Crystal record: RuNO2F6 (Cmmm)

The starting structure is a guess, made by putting other elements into another crystal's structure, and relaxing or resizing it with learned potentials. Relaxed with r2SCAN+D3(BJ) (VASP) in place of r2SCAN+D3(BJ) (our DFT code), this cell has proportions that differ by 2%, so its geometry is uncertain.

How was it computed?
We optimised the atoms and lattice with plane-wave r2SCAN+D3(BJ) in our DFT code, keeping the symmetry. For comparison we relaxed it with the hybrid HSE06+D3(BJ) (our DFT code).

Computing times, on virtual CPUs of a shared AMD EPYC server
Method | k-points | One run
r2SCAN+D3(BJ) (our DFT code) | 5×5×5 | 54 s on 1 CPU
r2SCAN+D3(BJ) (VASP) | 5×5×5 | not given
r2SCAN+rVV10 (our DFT code) | 5×5×5 | 31 s on 1 CPU
r2SCANh (our DFT code) | 3×3×3 | 81 s on 1 CPU
HSE06+D3(BJ) (our DFT code) | 4×4×4 | 88 s on 2 CPUs
One run is the wall time to compute the 10-atom cell from scratch, at fixed geometry with those k-points, plus any analysis of its bands, orbitals and charges, which differs between methods. Semilocal runs correct the energies, forces and stresses of HSE06+D3(BJ) (our DFT code) for a coarse k-mesh, and a single run's time leaves them out.

HSE06+D3(BJ) (our DFT code): In tests on layered crystals, this functional made a layer's own lattice about 1% too small, and put the layers about 3% too close. The HSE06+D3(BJ) k-mesh is coarse, which can put its gap about 0.05 eV off. Bulk RuNO2F6 was computed with parallel spins. At its relaxed geometry under rVV10, the lower of two antiparallel starts ends within 15 meV per magnetic atom, so the true order is left open.

Where are the atoms?
{"space_group": "Cmmm (No. 65)", "abc_angstrom": [6.835, 6.838, 5.501], "angles": [90, 90, 90], "sites": [["N", "2c", 0, 0.5, 0.5], ["O", "4j", 0, 0.337, 0.5], ["F", "4i", 0, 0.272, 0], ["F", "8o", 0.1907, 0, 0.2436], ["Ru", "2a", 0, 0, 0]]}

What is known of its stability?
At 0 K, r2SCAN+D3(BJ) finds a vibration that is very soft or unstable, though HSE06+D3(BJ) finds no imaginary vibration at the zone centre.

What does the calculation predict?
Property | r2SCAN+D3(BJ) | HSE06+D3(BJ)
Band gap (eV) | 1.96 | 3.64
Formation energy (eV/atom) | −1.445 | −1.318
Spin moment per atom (μB) | 0.30 | 0.30
Volume per atom (Å³) | 12.86 | 13.86

In r2SCAN+D3(BJ) the valence edge is mainly F p and Ru d; the conduction edge is mainly Ru d and F p. In VASP, r2SCAN+D3(BJ) gives a volume per atom of 12.51 Å³. Local-orbital LDA in the program SIESTA disagrees on the volume per atom, giving 10.87 Å³. LDA in the program Quantum ESPRESSO disagrees on the band gap, giving 0.78 eV. PBEsol+DMFT in the program w2dynamics has no result, as its self-consistent loop didn't settle.